Relaxed crystal structures

LiGa3O2N2 (Pmc21), relaxed in HSE06:
{"group": "Pmc2_1", "cell": {"a": 3.149, "b": 10.991, "c": 5.127}, "sites": [["Li", "2a", 0, 0.0827, 0.501], ["Ga", "2b", 0.5, 0.1653, 0.0055], ["Ga", "2b", 0.5, 0.3316, 0.4958], ["Ga", "2a", 0, 0.416, -0.0055], ["O", "2a", 0, 0.089, 0.8977], ["O", "2b", 0.5, 0.1725, 0.3698], ["N", "2b", 0.5, 0.3304, 0.8732], ["N", "2a", 0, 0.4167, 0.3732]]}

LiGaAl2O2N2 (Pmc21), relaxed in HSE06:
{"group": "Pmc2_1", "cell": {"a": 3.087, "b": 10.812, "c": 5.025}, "sites": [["Li", "2a", 0, 0.0839, 0.501], ["Al", "2b", 0.5, 0.165, 0.0089], ["Al", "2b", 0.5, 0.3297, 0.4942], ["Ga", "2a", 0, 0.4151, -0.0066], ["O", "2a", 0, 0.0932, 0.9125], ["O", "2b", 0.5, 0.177, 0.3628], ["N", "2b", 0.5, 0.3254, 0.8673], ["N", "2a", 0, 0.4133, 0.3808]]}

Li2GaAlO4 (R-3m), relaxed in HSE06:
{"group": "R-3m", "cell": {"a": 2.85, "c": 28.632}, "sites": [["Ga", "3a", 0, 0, 0], ["Al", "3b", 0, 0, 0.5], ["Li", "6c", 0, 0, 0.2488], ["O", "6c", 0, 0, 0.1316], ["O", "6c", 0, 0, 0.3714]]}

LiGaAl2O2N2 (P-4m2), relaxed in HSE06:
{"group": "P-4m2", "cell": {"a": 3.081, "c": 8.755}, "sites": [["Li", "1a", 0, 0, 0], ["Ga", "1d", 0, 0, 0.5], ["Al", "2f", 0.5, 0.5, 0.2444], ["O", "2g", 0, 0.5, 0.1383], ["N", "2g", 0, 0.5, 0.6336]]}

LiGaAlO2N (Cmc21), relaxed in HSE06:
{"group": "Cmc2_1", "cell": {"a": 3.081, "b": 16.275, "c": 5.04}, "sites": [["Li", "4a", 0, 0.0553, 0.501], ["Al", "4a", 0, 0.6095, 0.0094], ["Ga", "4a", 0, 0.7221, 0.498], ["O", "4a", 0, 0.0627, 0.9087], ["O", "4a", 0, 0.6152, 0.3616], ["N", "4a", 0, 0.7177, 0.8791]]}

LiGaAl2O2N2 (P21), relaxed in HSE06:
{"group": "P2_1", "cell": {"a": 10.821, "b": 5.022, "c": 6.171, "beta": 89.97}, "sites": [["Li", "2a", 0.0827, 0.5005, 0.2509], ["Li", "2a", 0.0831, 0.501, 0.7491], ["Al", "2a", 0.1644, 0.0097, 0.0003], ["Al", "2a", 0.1664, 0.0077, 0.4994], ["Ga", "2a", 0.3319, 0.4976, 0.0002], ["Al", "2a", 0.3306, 0.4942, 0.4998], ["Ga", "2a", 0.4158, 0.994, 0.7474], ["Al", "2a", 0.4144, 0.9936, 0.2519], ["O", "2a", 0.0937, 0.9104, 0.2508], ["O", "2a", 0.0951, 0.9095, 0.749], ["O", "2a", 0.1705, 0.3634, -0.0007], ["O", "2a", 0.1783, 0.3622, 0.5009], ["N", "2a", 0.328, 0.882, 0.0047], ["N", "2a", 0.3275, 0.8682, 0.4944], ["N", "2a", 0.4195, 0.3818, 0.7444], ["N", "2a", 0.4149, 0.3683, 0.2555]]}

Li5Ga4Al11O10N10 (Pmc21), relaxed in HSE06:
{"group": "Pmc2_1", "cell": {"a": 15.416, "b": 10.808, "c": 5.006}, "sites": [["Li", "2a", 0, 0.0838, 0.501], ["Li", "4c", 0.2, 0.0828, 0.5024], ["Li", "4c", 0.3999, 0.0823, 0.5029], ["Al", "4c", 0.1003, 0.1663, 0.0091], ["Al", "4c", 0.2999, 0.1658, 0.0105], ["Al", "2b", 0.5, 0.1656, 0.0105], ["Al", "4c", 0.1001, 0.3307, 0.4949], ["Ga", "4c", 0.2987, 0.3336, 0.4987], ["Ga", "2b", 0.5, 0.3331, 0.4994], ["Ga", "2a", 0, 0.4152, 0.994], ["Al", "4c", 0.199, 0.4156, 0.9942], ["Al", "4c", 0.3998, 0.4149, 0.996], ["O", "2a", 0, 0.0947, 0.913], ["O", "4c", 0.1999, 0.0943, 0.9109], ["O", "4c", 0.3999, 0.0955, 0.9095], ["O", "4c", 0.1002, 0.1778, 0.3646], ["O", "4c", 0.2997, 0.1719, 0.3655], ["O", "2b", 0.5, 0.1717, 0.3655], ["N", "4c", 0.1022, 0.3277, 0.8703], ["N", "4c", 0.2996, 0.3305, 0.8854], ["N", "2b", 0.5, 0.3302, 0.8856], ["N", "2a", 0, 0.4133, 0.383], ["N", "4c", 0.1967, 0.4196, 0.3715], ["N", "4c", 0.3995, 0.4211, 0.3714]]}

Li5Ga4Al11O10N10 (Pmc21), relaxed in HSEsol:
{"group": "Pmc2_1", "cell": {"a": 15.342, "b": 10.741, "c": 4.974}, "sites": [["Li", "2a", 0, 0.0837, 0.501], ["Li", "4c", 0.2, 0.0828, 0.5023], ["Li", "4c", 0.3998, 0.0822, 0.5028], ["Al", "4c", 0.1003, 0.1655, 0.0085], ["Al", "4c", 0.2999, 0.165, 0.0097], ["Al", "2b", 0.5, 0.1648, 0.0097], ["Al", "4c", 0.1001, 0.3303, 0.4947], ["Ga", "4c", 0.2988, 0.3332, 0.4985], ["Ga", "2b", 0.5, 0.3327, 0.4991], ["Ga", "2a", 0, 0.4151, 0.9939], ["Al", "4c", 0.1991, 0.4155, 0.9939], ["Al", "4c", 0.3998, 0.4148, 0.9956], ["O", "2a", 0, 0.094, 0.9113], ["O", "4c", 0.1999, 0.0936, 0.9093], ["O", "4c", 0.3999, 0.0948, 0.9081], ["O", "4c", 0.1002, 0.1769, 0.3649], ["O", "4c", 0.2997, 0.1715, 0.3657], ["O", "2b", 0.5, 0.1712, 0.3657], ["N", "4c", 0.102, 0.3275, 0.8708], ["N", "4c", 0.2996, 0.3301, 0.8848], ["N", "2b", 0.5, 0.3298, 0.8849], ["N", "2a", 0, 0.4135, 0.3824], ["N", "4c", 0.197, 0.4192, 0.3719], ["N", "4c", 0.3995, 0.4206, 0.3718]]}

Li5Ga4Al11O10N10 (Pmc21), relaxed in HSE06:
{"group": "Pmc2_1", "cell": {"a": 3.081, "b": 54.055, "c": 5.009}, "sites": [["Li", "2a", 0, 0.0167, 0.4985], ["Li", "2a", 0, 0.0819, -0.0015], ["Li", "2a", 0, 0.1153, 0.4985], ["Li", "2a", 0, 0.1805, -0.0011], ["Li", "2a", 0, 0.2138, 0.5], ["Al", "2b", 0.5, 0.0331, 0.0084], ["Al", "2b", 0.5, 0.0655, 0.5084], ["Al", "2b", 0.5, 0.1317, 0.0085], ["Al", "2b", 0.5, 0.1641, 0.5084], ["Al", "2b", 0.5, 0.2304, 0.0081], ["Al", "2b", 0.5, 0.2631, 0.4923], ["Al", "2a", 0, 0.2796, 0.9909], ["Al", "2a", 0, 0.3128, 0.4908], ["Al", "2b", 0.5, 0.3295, 0.991], ["Al", "2b", 0.5, 0.3625, 0.492], ["Al", "2a", 0, 0.3792, 0.9926], ["Ga", "2a", 0, 0.4129, 0.4953], ["Ga", "2b", 0.5, 0.4306, 0.9954], ["Ga", "2b", 0.5, 0.4651, 0.4962], ["Ga", "2a", 0, 0.4828, 0.9963], ["O", "2a", 0, 0.0186, 0.9125], ["O", "2b", 0.5, 0.0356, 0.362], ["O", "2b", 0.5, 0.063, 0.862], ["O", "2a", 0, 0.08, 0.4125], ["O", "2a", 0, 0.1172, 0.9125], ["O", "2b", 0.5, 0.1342, 0.3621], ["O", "2b", 0.5, 0.1616, 0.8622], ["O", "2a", 0, 0.1785, 0.4124], ["O", "2a", 0, 0.216, 0.9113], ["O", "2b", 0.5, 0.2324, 0.3638], ["N", "2b", 0.5, 0.2628, 0.8708], ["N", "2a", 0, 0.2797, 0.3713], ["N", "2a", 0, 0.3128, 0.8709], ["N", "2b", 0.5, 0.3295, 0.3709], ["N", "2b", 0.5, 0.3626, 0.8709], ["N", "2a", 0, 0.3789, 0.37], ["N", "2a", 0, 0.4123, 0.8799], ["N", "2b", 0.5, 0.4311, 0.3788], ["N", "2b", 0.5, 0.4647, 0.8789], ["N", "2a", 0, 0.4832, 0.3789]]}
